Relaxed structures: CdI2 on PtSeS

In the stack, the two sheets are strained by up to about 3% to share a cell.

The stack (Cd3I6Pt4S4Se4), relaxed in r2SCAN+rVV10:
21
Lattice="7.2892 0 0 -3.6446 6.3126 0 0 0 23.5412" pbc="T T F"
Se 1.823 1.05 7.022
Se 5.468 1.054 7.022
Se 0 4.208 7.023
Se 3.643 4.208 7.023
Pt -0.001 0 8.351
Pt 3.646 0 8.351
Pt -1.823 3.157 8.351
Pt 1.822 3.155 8.351
S -1.819 5.268 9.547
S -0.006 2.105 9.557
S 3.646 2.105 9.561
S 1.824 5.252 9.553
I 5.168 0.178 13.077
I 1.53 2.275 13.073
I -2.123 4.369 13.084
Cd 0.31 0.17 14.814
Cd 3.954 2.275 14.813
Cd 0.31 4.377 14.814
I 2.739 0.169 16.554
I -0.903 2.274 16.556
I 2.739 4.379 16.555
